Relaxed crystal structures

B8O (Cm), relaxed in r2SCAN:
{"group": "Cm", "cell": {"a": 8.77, "b": 5.301, "c": 9.117, "beta": 110.2}, "sites": [["B", "2a", 0, 0, 0], ["B", "2a", 0.0739, 0, 0.655], ["B", "2a", 0.2031, 0, 0.9864], ["B", "2a", 0.3724, 0, 0.1438], ["B", "2a", 0.4973, 0, 0.4758], ["B", "2a", 0.5792, 0, 0.1527], ["B", "2a", 0.7053, 0, 0.4829], ["B", "2a", 0.8664, 0, 0.6534], ["B", "4b", 0.0023, 0.2204, 0.2065], ["B", "4b", 0.0751, 0.2609, 0.9216], ["B", "4b", 0.0768, 0.2349, 0.4134], ["B", "4b", 0.2022, 0.1659, 0.8186], ["B", "4b", 0.2068, 0.3305, 0.3138], ["B", "4b", 0.3672, 0.3344, 0.8245], ["B", "4b", 0.3714, 0.1698, 0.3094], ["B", "4b", 0.4949, 0.2373, 0.7179], ["O", "2a", 0.1029, 0, 0.5047], ["O", "2a", 0.4654, 0, 0.6264], ["O", "2a", 0.6107, 0, 0.0067]]}
